Relaxed structures from a DFT study of Cl at the Σ13 (510)[001] symmetric tilt grain boundary in fcc Cu

They can include metastable forms and reference structures, such as a clean host or a free molecule. Learned potentials proposed many of the starting structures, and made any amorphous part.

A periodic cell (1 Cl and 203 Cu atoms), relaxed in r2SCAN with the first 36 atoms held:
204
Lattice="10.727 0 0 0 9.1162 0 0 0 24.288" pbc="T T T"
Cu 2.682 0.606 0
Cu 6.257 0.606 0
Cu 9.833 0.606 0
Cu 0.894 4.289 0
Cu 4.47 4.289 0
Cu 8.045 4.289 0
Cu 2.682 6.128 0
Cu 6.257 6.128 0
Cu 9.833 6.128 0
Cu 0.894 7.963 0
Cu 4.47 7.963 0
Cu 8.045 7.963 0
Cu 2.682 2.718 1.156
Cu 6.257 2.718 1.156
Cu 9.833 2.718 1.156
Cu 0.894 0.916 1.518
Cu 4.47 0.916 1.518
Cu 8.045 0.916 1.518
Cu 2.682 8.123 1.769
Cu 6.257 8.123 1.769
Cu 9.833 8.123 1.769
Cu 0.894 6.397 1.901
Cu 4.47 6.397 1.901
Cu 8.045 6.397 1.901
Cu 0.894 6.397 22.387
Cu 4.47 6.397 22.387
Cu 8.045 6.397 22.387
Cu 2.682 8.123 22.519
Cu 6.257 8.123 22.519
Cu 9.833 8.123 22.519
Cu 0.894 0.916 22.77
Cu 4.47 0.916 22.77
Cu 8.045 0.916 22.77
Cu 2.682 2.718 23.132
Cu 6.257 2.718 23.132
Cu 9.833 2.718 23.132
Cu 2.683 4.812 2.239
Cu 6.259 4.812 2.233
Cu 9.832 4.812 2.237
Cu 0.893 3.087 2.736
Cu 4.47 3.083 2.737
Cu 8.046 3.085 2.736
Cu 2.684 1.217 3.146
Cu 6.258 1.213 3.145
Cu 9.832 1.219 3.147
Cu 0.894 8.52 3.475
Cu 4.473 8.514 3.479
Cu 8.044 8.514 3.479
Cu 2.685 6.787 3.797
Cu 6.258 6.787 3.801
Cu 9.83 6.787 3.8
Cu 0.894 5.12 4.102
Cu 4.476 5.117 4.1
Cu 8.043 5.118 4.101
Cu 2.684 3.385 4.434
Cu 6.259 3.381 4.434
Cu 9.832 3.386 4.437
Cu 0.897 1.595 4.807
Cu 4.477 1.588 4.812
Cu 8.043 1.591 4.811
Cu 2.69 8.917 5.193
Cu 6.259 8.917 5.201
Cu 9.83 8.919 5.192
Cu 0.897 7.168 5.562
Cu 4.475 7.16 5.577
Cu 8.043 7.161 5.582
Cu 2.693 5.424 5.898
Cu 6.262 5.418 5.91
Cu 9.829 5.423 5.904
Cu 0.899 3.699 6.202
Cu 4.475 3.69 6.202
Cu 8.042 3.692 6.207
Cu 2.694 1.956 6.528
Cu 6.259 1.957 6.542
Cu 9.832 1.96 6.527
Cu 0.902 0.214 6.892
Cu 4.477 0.199 6.916
Cu 8.04 0.204 6.912
Cu 2.686 7.539 7.288
Cu 6.256 7.524 7.304
Cu 9.838 7.548 7.283
Cu 0.902 5.758 7.639
Cu 4.483 5.733 7.671
Cu 8.034 5.729 7.682
Cu 2.713 4.002 8.002
Cu 6.25 3.994 8.019
Cu 9.826 4.003 8.015
Cu 0.905 2.309 8.297
Cu 4.478 2.323 8.329
Cu 8.044 2.327 8.325
Cu 2.698 0.607 8.629
Cu 6.261 0.591 8.643
Cu 9.832 0.61 8.615
Cu 0.907 7.946 8.966
Cu 4.48 7.893 8.978
Cu 8.036 7.9 8.973
Cu 2.682 6.096 9.333
Cu 9.817 6.119 9.303
Cu 6.243 6.024 9.403
Cu 0.957 4.255 9.712
Cu 4.446 4.309 9.897
Cu 8.043 4.302 9.879
Cu 6.253 2.716 10.232
Cu 9.839 2.696 10.226
Cu 2.701 2.696 10.259
Cu 0.904 0.993 10.364
Cu 4.496 0.981 10.368
Cu 8.03 0.992 10.368
Cu 6.259 8.188 10.623
Cu 2.709 8.252 10.592
Cu 9.81 8.295 10.577
Cu 4.423 6.388 10.995
Cu 8.022 6.396 10.986
Cl 0.451 5.801 11.295
Cu 6.263 4.8 12.026
Cu 7.997 2.912 12.145
Cu 0.907 8.502 12.114
Cu 4.476 8.488 12.148
Cu 2.707 1.127 12.157
Cu 6.263 1.11 12.153
Cu 9.832 1.143 12.158
Cu 0.92 2.891 12.191
Cu 4.532 2.91 12.152
Cu 8.055 8.493 12.151
Cu 2.894 4.69 12.474
Cu 9.645 4.641 12.619
Cu 4.544 6.391 13.319
Cu 7.969 6.39 13.324
Cu 0.976 6.439 13.39
Cu 2.703 8.193 13.677
Cu 6.263 8.197 13.691
Cu 9.842 8.19 13.676
Cu 0.907 0.934 13.94
Cu 4.481 0.952 13.943
Cu 8.047 0.951 13.945
Cu 2.702 2.674 14.089
Cu 6.264 2.661 14.082
Cu 9.838 2.651 14.118
Cu 0.915 4.277 14.445
Cu 4.517 4.282 14.434
Cu 8.013 4.282 14.453
Cu 2.741 6.013 14.92
Cu 9.82 6.023 14.9
Cu 6.257 6.04 14.974
Cu 0.908 7.887 15.329
Cu 4.483 7.883 15.334
Cu 8.054 7.88 15.327
Cu 2.698 0.576 15.663
Cu 6.266 0.573 15.67
Cu 9.839 0.571 15.664
Cu 0.906 2.29 15.982
Cu 4.481 2.301 15.983
Cu 8.05 2.298 15.988
Cu 2.698 3.974 16.289
Cu 6.266 3.972 16.29
Cu 9.843 3.981 16.284
Cu 0.905 5.719 16.603
Cu 4.478 5.715 16.646
Cu 8.056 5.718 16.634
Cu 2.693 7.51 16.997
Cu 6.268 7.518 17.013
Cu 9.843 7.507 16.992
Cu 0.902 0.176 17.382
Cu 4.476 0.184 17.389
Cu 8.055 0.181 17.387
Cu 2.688 1.937 17.762
Cu 6.263 1.936 17.767
Cu 9.84 1.94 17.758
Cu 0.901 3.677 18.08
Cu 4.478 3.674 18.097
Cu 8.053 3.676 18.092
Cu 2.682 5.407 18.384
Cu 6.266 5.407 18.391
Cu 9.845 5.408 18.38
Cu 0.901 7.144 18.712
Cu 4.473 7.149 18.722
Cu 8.055 7.148 18.72
Cu 2.684 8.902 19.096
Cu 6.263 8.904 19.1
Cu 9.841 8.903 19.092
Cu 0.896 1.577 19.476
Cu 4.471 1.577 19.484
Cu 8.052 1.577 19.48
Cu 2.683 3.374 19.854
Cu 6.262 3.373 19.859
Cu 9.839 3.374 19.854
Cu 0.896 5.107 20.189
Cu 4.47 5.109 20.189
Cu 8.052 5.109 20.189
Cu 2.683 6.778 20.491
Cu 6.261 6.778 20.492
Cu 9.84 6.779 20.489
Cu 0.896 8.508 20.81
Cu 4.471 8.508 20.813
Cu 8.05 8.509 20.812
Cu 2.681 1.208 21.144
Cu 6.26 1.209 21.144
Cu 9.836 1.208 21.144
Cu 0.895 3.076 21.55
Cu 4.469 3.078 21.55
Cu 8.048 3.077 21.551
Cu 2.68 4.81 22.056
Cu 6.257 4.809 22.053
Cu 9.833 4.81 22.056

A periodic cell (1 Cl and 204 Cu atoms), relaxed in r2SCAN with the first 36 atoms held:
205
Lattice="10.727 0 0 0 9.1162 0 0 0 24.288" pbc="T T T"
Cu 2.682 0.606 0
Cu 6.257 0.606 0
Cu 9.833 0.606 0
Cu 0.894 4.289 0
Cu 4.47 4.289 0
Cu 8.045 4.289 0
Cu 2.682 6.128 0
Cu 6.257 6.128 0
Cu 9.833 6.128 0
Cu 0.894 7.963 0
Cu 4.47 7.963 0
Cu 8.045 7.963 0
Cu 2.682 2.718 1.156
Cu 6.257 2.718 1.156
Cu 9.833 2.718 1.156
Cu 0.894 0.916 1.518
Cu 4.47 0.916 1.518
Cu 8.045 0.916 1.518
Cu 2.682 8.123 1.769
Cu 6.257 8.123 1.769
Cu 9.833 8.123 1.769
Cu 0.894 6.397 1.901
Cu 4.47 6.397 1.901
Cu 8.045 6.397 1.901
Cu 0.894 6.397 22.387
Cu 4.47 6.397 22.387
Cu 8.045 6.397 22.387
Cu 2.682 8.123 22.519
Cu 6.257 8.123 22.519
Cu 9.833 8.123 22.519
Cu 0.894 0.916 22.77
Cu 4.47 0.916 22.77
Cu 8.045 0.916 22.77
Cu 2.682 2.718 23.132
Cu 6.257 2.718 23.132
Cu 9.833 2.718 23.132
Cu 2.681 4.811 2.226
Cu 6.256 4.811 2.231
Cu 9.833 4.811 2.227
Cu 0.895 3.081 2.728
Cu 4.466 3.08 2.732
Cu 8.046 3.083 2.728
Cu 2.679 1.212 3.14
Cu 6.254 1.212 3.137
Cu 9.836 1.211 3.138
Cu 0.896 8.51 3.474
Cu 4.463 8.51 3.471
Cu 8.046 8.51 3.467
Cu 2.676 6.781 3.792
Cu 6.251 6.78 3.79
Cu 9.837 6.78 3.791
Cu 0.895 5.111 4.088
Cu 4.461 5.111 4.089
Cu 8.046 5.111 4.091
Cu 2.677 3.378 4.426
Cu 6.252 3.375 4.418
Cu 9.838 3.375 4.418
Cu 0.896 1.585 4.801
Cu 4.462 1.58 4.8
Cu 8.047 1.577 4.791
Cu 2.678 8.907 5.189
Cu 6.251 8.91 5.171
Cu 9.838 8.907 5.18
Cu 8.048 7.156 5.544
Cu 0.899 7.148 5.573
Cu 4.455 7.149 5.557
Cu 2.669 5.412 5.897
Cu 6.246 5.409 5.879
Cu 9.847 5.409 5.886
Cu 0.893 3.686 6.196
Cu 4.463 3.681 6.184
Cu 8.046 3.666 6.166
Cu 6.254 1.934 6.504
Cu 9.834 1.938 6.514
Cu 2.679 1.953 6.519
Cu 0.894 0.188 6.89
Cu 4.464 0.18 6.894
Cu 8.046 0.189 6.88
Cu 6.252 7.532 7.238
Cu 2.683 7.515 7.301
Cu 9.829 7.517 7.27
Cu 4.456 5.728 7.639
Cu 8.047 5.714 7.582
Cu 0.889 5.736 7.693
Cu 2.675 4.01 8.003
Cu 6.28 3.964 7.956
Cu 9.804 3.973 7.971
Cu 0.879 2.297 8.296
Cu 4.481 2.295 8.286
Cu 8.043 2.292 8.296
Cu 2.683 0.578 8.602
Cu 6.258 0.578 8.602
Cu 9.827 0.577 8.614
Cu 0.873 7.903 8.943
Cu 8.036 7.886 8.927
Cu 4.495 7.872 8.968
Cu 6.305 6.05 9.225
Cu 9.713 6.024 9.328
Cu 2.724 6.057 9.433
Cu 4.544 4.296 9.735
Cu 0.819 4.291 9.769
Cu 8.008 4.28 9.853
Cu 2.686 2.62 10.072
Cu 6.27 2.657 10.191
Cu 9.8 2.674 10.195
Cu 8.047 0.954 10.345
Cu 0.878 0.958 10.371
Cu 4.483 0.955 10.365
Cu 2.682 8.25 10.544
Cu 6.286 8.24 10.58
Cu 9.794 8.203 10.587
Cu 0.699 6.399 10.874
Cu 4.809 6.318 11.005
Cu 7.908 6.381 10.98
Cu 9.692 4.79 11.848
Cu 2.688 1.094 12.146
Cu 9.82 1.086 12.144
Cu 0.683 2.891 12.149
Cu 4.692 2.89 12.149
Cu 8.056 2.908 12.147
Cl 2.687 4.075 12.129
Cu 4.472 8.431 12.144
Cu 8.054 8.477 12.148
Cu 6.289 1.087 12.152
Cu 2.687 6.445 12.155
Cu 0.908 8.426 12.155
Cu 6.415 4.79 12.42
Cu 0.55 6.311 13.279
Cu 8.199 6.378 13.31
Cu 4.69 6.401 13.414
Cu 6.314 8.206 13.709
Cu 9.82 8.24 13.718
Cu 2.7 8.252 13.753
Cu 0.898 0.955 13.93
Cu 4.502 0.959 13.925
Cu 8.06 0.954 13.951
Cu 6.307 2.678 14.095
Cu 9.834 2.66 14.102
Cu 2.695 2.627 14.212
Cu 8.095 4.282 14.437
Cu 4.561 4.296 14.518
Cu 0.837 4.299 14.556
Cu 2.657 6.056 14.851
Cu 6.393 6.027 14.969
Cu 9.799 6.048 15.071
Cu 0.884 7.868 15.322
Cu 4.508 7.904 15.349
Cu 8.07 7.886 15.367
Cu 2.695 0.58 15.69
Cu 6.278 0.58 15.678
Cu 9.847 0.58 15.691
Cu 0.899 2.298 16.005
Cu 4.498 2.301 15.995
Cu 8.061 2.297 15.995
Cu 2.703 4.012 16.285
Cu 6.298 3.975 16.321
Cu 9.826 3.963 16.336
Cu 4.486 5.737 16.595
Cu 0.922 5.729 16.653
Cu 8.058 5.715 16.713
Cu 2.695 7.514 16.988
Cu 6.274 7.518 17.021
Cu 9.851 7.535 17.052
Cu 0.912 0.182 17.396
Cu 4.48 0.19 17.4
Cu 8.055 0.192 17.412
Cu 6.266 1.939 17.777
Cu 9.847 1.933 17.786
Cu 2.696 1.953 17.772
Cu 0.912 3.681 18.107
Cu 4.479 3.688 18.093
Cu 8.054 3.667 18.126
Cu 2.704 5.413 18.392
Cu 6.251 5.411 18.402
Cu 9.857 5.41 18.411
Cu 4.473 7.149 18.716
Cu 0.919 7.151 18.732
Cu 8.051 7.159 18.746
Cu 2.693 8.908 19.1
Cu 6.259 8.907 19.109
Cu 9.847 8.91 19.12
Cu 0.906 1.579 19.491
Cu 4.473 1.586 19.49
Cu 8.049 1.578 19.501
Cu 2.692 3.379 19.865
Cu 6.257 3.375 19.87
Cu 9.844 3.375 19.871
Cu 0.908 5.112 20.2
Cu 4.473 5.111 20.2
Cu 8.048 5.113 20.197
Cu 2.692 6.779 20.498
Cu 6.257 6.78 20.498
Cu 9.842 6.779 20.499
Cu 0.904 8.509 20.819
Cu 4.471 8.51 20.814
Cu 8.048 8.511 20.823
Cu 2.687 1.211 21.149
Cu 6.257 1.21 21.151
Cu 9.838 1.213 21.153
Cu 0.899 3.081 21.557
Cu 4.47 3.082 21.561
Cu 8.046 3.082 21.559
Cu 2.682 4.812 22.064
Cu 6.257 4.811 22.061
Cu 9.834 4.811 22.058

A periodic cell (1 Cl and 204 Cu atoms), relaxed in r2SCAN with the first 36 atoms held:
205
Lattice="10.727 0 0 0 9.1162 0 0 0 24.288" pbc="T T T"
Cu 2.682 0.606 0
Cu 6.257 0.606 0
Cu 9.833 0.606 0
Cu 0.894 4.289 0
Cu 4.47 4.289 0
Cu 8.045 4.289 0
Cu 2.682 6.128 0
Cu 6.257 6.128 0
Cu 9.833 6.128 0
Cu 0.894 7.963 0
Cu 4.47 7.963 0
Cu 8.045 7.963 0
Cu 2.682 2.718 1.156
Cu 6.257 2.718 1.156
Cu 9.833 2.718 1.156
Cu 0.894 0.916 1.518
Cu 4.47 0.916 1.518
Cu 8.045 0.916 1.518
Cu 2.682 8.123 1.769
Cu 6.257 8.123 1.769
Cu 9.833 8.123 1.769
Cu 0.894 6.397 1.901
Cu 4.47 6.397 1.901
Cu 8.045 6.397 1.901
Cu 0.894 6.397 22.387
Cu 4.47 6.397 22.387
Cu 8.045 6.397 22.387
Cu 2.682 8.123 22.519
Cu 6.257 8.123 22.519
Cu 9.833 8.123 22.519
Cu 0.894 0.916 22.77
Cu 4.47 0.916 22.77
Cu 8.045 0.916 22.77
Cu 2.682 2.718 23.132
Cu 6.257 2.718 23.132
Cu 9.833 2.718 23.132
Cu 2.685 4.817 2.229
Cu 6.259 4.816 2.229
Cu 9.835 4.818 2.227
Cu 0.895 3.094 2.726
Cu 4.474 3.095 2.728
Cu 8.046 3.097 2.723
Cu 2.685 1.226 3.134
Cu 6.262 1.226 3.138
Cu 9.835 1.226 3.141
Cu 0.895 8.524 3.471
Cu 4.476 8.523 3.467
Cu 8.052 8.527 3.472
Cu 2.685 6.795 3.794
Cu 6.267 6.795 3.794
Cu 9.837 6.796 3.794
Cu 0.9 5.129 4.093
Cu 4.48 5.128 4.096
Cu 8.054 5.13 4.093
Cu 2.688 3.396 4.419
Cu 6.267 3.398 4.425
Cu 9.835 3.405 4.415
Cu 0.901 1.607 4.794
Cu 4.48 1.605 4.792
Cu 8.051 1.615 4.795
Cu 2.69 8.939 5.17
Cu 6.269 8.936 5.178
Cu 9.839 8.936 5.19
Cu 4.486 7.182 5.55
Cu 0.892 7.18 5.559
Cu 8.063 7.183 5.567
Cu 2.692 5.434 5.889
Cu 6.288 5.436 5.892
Cu 9.841 5.439 5.897
Cu 0.9 3.708 6.185
Cu 4.484 3.698 6.184
Cu 8.057 3.724 6.202
Cu 2.695 1.972 6.511
Cu 6.272 1.981 6.52
Cu 9.842 2.003 6.497
Cu 0.906 0.227 6.887
Cu 4.484 0.229 6.886
Cu 8.057 0.243 6.885
Cu 2.695 7.575 7.234
Cu 6.276 7.569 7.265
Cu 9.848 7.563 7.302
Cu 4.495 5.745 7.595
Cu 0.903 5.756 7.629
Cu 8.078 5.784 7.678
Cu 2.692 3.992 7.98
Cu 6.269 4.028 8.015
Cu 9.864 4.034 8.019
Cu 0.917 2.347 8.302
Cu 4.491 2.339 8.312
Cu 8.052 2.361 8.311
Cu 2.701 0.633 8.61
Cu 6.269 0.626 8.61
Cu 9.852 0.695 8.554
Cu 4.463 7.931 8.945
Cu 0.947 7.928 8.952
Cu 8.052 7.959 8.956
Cu 2.732 6.08 9.2
Cu 6.168 6.152 9.28
Cu 9.934 6.14 9.4
Cu 0.911 4.305 9.833
Cu 4.452 4.316 9.822
Cu 8.145 4.317 9.763
Cu 2.706 2.724 10.242
Cu 6.258 2.72 10.235
Cu 9.861 2.724 10.287
Cu 0.94 1.026 10.36
Cu 4.47 0.998 10.366
Cu 8.04 1.034 10.368
Cu 9.862 8.451 10.449
Cu 2.702 8.268 10.58
Cu 6.232 8.301 10.57
Cu 1.267 6.307 11.002
Cu 4.237 6.359 11.011
Cl 7.285 5.785 11.277
Cu 9.784 6.597 11.846
Cu 0.854 8.433 12.107
Cu 4.479 8.465 12.145
Cu 8.093 8.478 12.093
Cu 2.681 1.077 12.164
Cu 6.255 1.106 12.168
Cu 9.87 1.157 12.185
Cu 8.025 2.842 12.238
Cu 1.009 2.9 12.162
Cu 4.437 2.861 12.156
Cu 2.771 4.719 12.422
Cu 9.932 4.413 12.68
Cu 6.081 4.557 12.761
Cu 0.94 6.311 13.342
Cu 4.449 6.382 13.359
Cu 8.009 6.386 13.443
Cu 2.666 8.138 13.665
Cu 6.265 8.181 13.691
Cu 9.828 8.187 13.74
Cu 0.911 0.884 13.953
Cu 4.455 0.891 13.963
Cu 8.039 0.879 13.969
Cu 2.691 2.602 14.116
Cu 9.843 2.548 14.215
Cu 6.236 2.571 14.176
Cu 0.943 4.213 14.49
Cu 4.421 4.244 14.506
Cu 8.041 4.21 14.493
Cu 9.851 5.967 14.918
Cu 2.68 5.996 14.968
Cu 6.217 5.999 14.982
Cu 0.908 7.833 15.348
Cu 4.461 7.849 15.35
Cu 8.03 7.852 15.376
Cu 2.682 0.517 15.682
Cu 6.244 0.525 15.703
Cu 9.843 0.517 15.714
Cu 0.908 2.242 16.019
Cu 4.456 2.248 16.018
Cu 8.04 2.237 16.029
Cu 2.682 3.935 16.327
Cu 6.25 3.939 16.319
Cu 9.842 3.938 16.32
Cu 0.89 5.681 16.647
Cu 8.048 5.681 16.634
Cu 4.454 5.686 16.672
Cu 2.681 7.476 17.03
Cu 6.246 7.478 17.034
Cu 9.838 7.464 17.009
Cu 0.899 0.14 17.413
Cu 4.462 0.144 17.415
Cu 8.043 0.141 17.419
Cu 2.68 1.898 17.788
Cu 6.251 1.907 17.788
Cu 9.836 1.906 17.787
Cu 0.895 3.646 18.115
Cu 4.466 3.647 18.116
Cu 8.045 3.649 18.104
Cu 2.672 5.38 18.412
Cu 6.259 5.382 18.4
Cu 9.83 5.379 18.402
Cu 0.89 7.118 18.736
Cu 4.465 7.122 18.745
Cu 8.047 7.117 18.73
Cu 2.679 8.876 19.118
Cu 6.256 8.88 19.115
Cu 9.833 8.876 19.107
Cu 0.892 1.556 19.499
Cu 4.467 1.556 19.499
Cu 8.044 1.558 19.493
Cu 2.681 3.354 19.873
Cu 6.258 3.357 19.871
Cu 9.832 3.356 19.869
Cu 0.888 5.091 20.205
Cu 4.469 5.093 20.201
Cu 8.044 5.091 20.2
Cu 2.678 6.762 20.505
Cu 6.26 6.764 20.499
Cu 9.83 6.763 20.501
Cu 0.891 8.494 20.822
Cu 4.469 8.496 20.823
Cu 8.045 8.496 20.818
Cu 2.68 1.196 21.153
Cu 6.258 1.198 21.152
Cu 9.831 1.197 21.151
Cu 0.892 3.07 21.559
Cu 4.47 3.071 21.56
Cu 8.046 3.07 21.559
Cu 2.679 4.805 22.064
Cu 6.256 4.807 22.064
Cu 9.829 4.807 22.066

A periodic cell (1 Cl and 203 Cu atoms), relaxed in r2SCAN with the first 36 atoms held:
204
Lattice="10.727 0 0 0 9.1162 0 0 0 24.288" pbc="T T T"
Cu 2.682 0.606 0
Cu 6.257 0.606 0
Cu 9.833 0.606 0
Cu 0.894 4.289 0
Cu 4.47 4.289 0
Cu 8.045 4.289 0
Cu 2.682 6.128 0
Cu 6.257 6.128 0
Cu 9.833 6.128 0
Cu 0.894 7.963 0
Cu 4.47 7.963 0
Cu 8.045 7.963 0
Cu 2.682 2.718 1.156
Cu 6.257 2.718 1.156
Cu 9.833 2.718 1.156
Cu 0.894 0.916 1.518
Cu 4.47 0.916 1.518
Cu 8.045 0.916 1.518
Cu 2.682 8.123 1.769
Cu 6.257 8.123 1.769
Cu 9.833 8.123 1.769
Cu 0.894 6.397 1.901
Cu 4.47 6.397 1.901
Cu 8.045 6.397 1.901
Cu 0.894 6.397 22.387
Cu 4.47 6.397 22.387
Cu 8.045 6.397 22.387
Cu 2.682 8.123 22.519
Cu 6.257 8.123 22.519
Cu 9.833 8.123 22.519
Cu 0.894 0.916 22.77
Cu 4.47 0.916 22.77
Cu 8.045 0.916 22.77
Cu 2.682 2.718 23.132
Cu 6.257 2.718 23.132
Cu 9.833 2.718 23.132
Cu 2.681 4.811 2.236
Cu 6.258 4.811 2.236
Cu 9.834 4.811 2.235
Cu 0.896 3.08 2.739
Cu 4.47 3.08 2.738
Cu 8.047 3.081 2.735
Cu 2.682 1.215 3.145
Cu 6.259 1.211 3.144
Cu 9.834 1.213 3.144
Cu 0.895 8.513 3.478
Cu 4.471 8.512 3.477
Cu 8.046 8.511 3.477
Cu 2.683 6.783 3.798
Cu 6.258 6.783 3.798
Cu 9.833 6.783 3.798
Cu 0.895 5.114 4.101
Cu 4.471 5.113 4.1
Cu 8.047 5.113 4.099
Cu 2.684 3.379 4.436
Cu 6.26 3.376 4.432
Cu 9.836 3.378 4.431
Cu 0.895 1.584 4.813
Cu 4.474 1.583 4.809
Cu 8.048 1.583 4.809
Cu 2.685 8.913 5.19
Cu 6.262 8.911 5.196
Cu 9.834 8.912 5.193
Cu 0.894 7.156 5.573
Cu 4.476 7.155 5.572
Cu 8.047 7.156 5.572
Cu 2.687 5.415 5.904
Cu 6.263 5.413 5.901
Cu 9.833 5.415 5.905
Cu 0.897 3.686 6.201
Cu 4.478 3.684 6.2
Cu 8.05 3.681 6.197
Cu 2.689 1.946 6.527
Cu 6.264 1.945 6.533
Cu 9.833 1.946 6.533
Cu 0.893 0.191 6.908
Cu 4.48 0.189 6.908
Cu 8.048 0.195 6.911
Cu 2.689 7.53 7.274
Cu 6.265 7.522 7.295
Cu 9.83 7.528 7.291
Cu 0.89 5.739 7.662
Cu 4.492 5.729 7.663
Cu 8.043 5.726 7.662
Cu 2.697 3.994 8
Cu 6.281 3.982 8.001
Cu 9.819 3.982 7.999
Cu 0.897 2.299 8.301
Cu 4.486 2.305 8.306
Cu 8.048 2.312 8.325
Cu 2.692 0.568 8.62
Cu 6.264 0.586 8.64
Cu 9.833 0.589 8.64
Cu 0.898 7.903 8.966
Cu 4.48 7.895 8.971
Cu 8.047 7.897 8.97
Cu 2.702 6.074 9.315
Cu 6.281 6.028 9.367
Cu 9.806 6.034 9.355
Cu 0.877 4.294 9.745
Cu 4.507 4.29 9.819
Cu 8.05 4.295 9.896
Cu 2.704 2.636 10.131
Cu 6.265 2.7 10.232
Cu 9.839 2.71 10.236
Cu 0.9 0.979 10.362
Cu 4.486 0.969 10.368
Cu 8.052 0.974 10.363
Cu 2.692 8.2 10.612
Cu 6.27 8.199 10.616
Cu 9.836 8.198 10.616
Cu 0.825 6.424 10.933
Cu 4.529 6.388 10.96
Cu 8.046 6.404 10.98
Cu 2.702 1.145 12.146
Cu 6.265 1.121 12.147
Cu 9.83 1.136 12.148
Cu 0.841 2.883 12.145
Cu 4.521 2.937 12.142
Cu 8.02 2.923 12.147
Cu 6.273 4.802 12.107
Cu 9.638 4.779 12.14
Cl 2.179 4.89 12.143
Cu 0.903 8.511 12.148
Cu 4.477 8.479 12.149
Cu 8.055 8.505 12.148
Cu 4.552 6.389 13.329
Cu 8.039 6.4 13.307
Cu 0.825 6.425 13.36
Cu 2.696 8.197 13.681
Cu 6.273 8.202 13.681
Cu 9.835 8.196 13.679
Cu 0.903 0.977 13.933
Cu 4.485 0.972 13.925
Cu 8.052 0.975 13.931
Cu 6.264 2.703 14.055
Cu 9.839 2.713 14.056
Cu 2.706 2.642 14.157
Cu 8.05 4.295 14.393
Cu 0.88 4.298 14.546
Cu 4.511 4.296 14.477
Cu 6.287 6.033 14.936
Cu 9.805 6.032 14.933
Cu 2.711 6.074 14.972
Cu 0.9 7.902 15.324
Cu 4.483 7.895 15.32
Cu 8.049 7.896 15.324
Cu 2.694 0.568 15.671
Cu 6.264 0.589 15.652
Cu 9.834 0.591 15.65
Cu 0.899 2.3 15.989
Cu 4.486 2.307 15.986
Cu 8.049 2.315 15.966
Cu 2.698 3.995 16.29
Cu 6.283 3.982 16.291
Cu 9.822 3.982 16.292
Cu 0.892 5.741 16.626
Cu 4.493 5.731 16.631
Cu 8.049 5.727 16.632
Cu 2.691 7.529 17.014
Cu 6.267 7.526 16.999
Cu 9.833 7.528 16.997
Cu 0.895 0.192 17.381
Cu 4.481 0.19 17.384
Cu 8.049 0.197 17.379
Cu 2.691 1.945 17.762
Cu 6.266 1.945 17.759
Cu 9.834 1.946 17.757
Cu 0.898 3.687 18.088
Cu 4.477 3.685 18.091
Cu 8.052 3.681 18.096
Cu 2.688 5.416 18.386
Cu 6.264 5.415 18.387
Cu 9.837 5.417 18.384
Cu 0.897 7.157 18.715
Cu 4.476 7.155 18.72
Cu 8.049 7.158 18.718
Cu 2.685 8.912 19.099
Cu 6.263 8.91 19.096
Cu 9.835 8.911 19.095
Cu 0.895 1.584 19.476
Cu 4.473 1.583 19.481
Cu 8.048 1.582 19.482
Cu 2.685 3.379 19.853
Cu 6.26 3.377 19.857
Cu 9.837 3.378 19.857
Cu 0.896 5.115 20.188
Cu 4.471 5.113 20.19
Cu 8.047 5.114 20.188
Cu 2.685 6.782 20.491
Cu 6.26 6.782 20.492
Cu 9.835 6.782 20.49
Cu 0.895 8.512 20.811
Cu 4.471 8.513 20.812
Cu 8.047 8.512 20.813
Cu 2.682 1.213 21.144
Cu 6.259 1.212 21.145
Cu 9.835 1.212 21.144
Cu 0.896 3.081 21.55
Cu 4.47 3.08 21.55
Cu 8.045 3.081 21.552
Cu 2.681 4.811 22.055
Cu 6.257 4.81 22.054
Cu 9.833 4.81 22.052
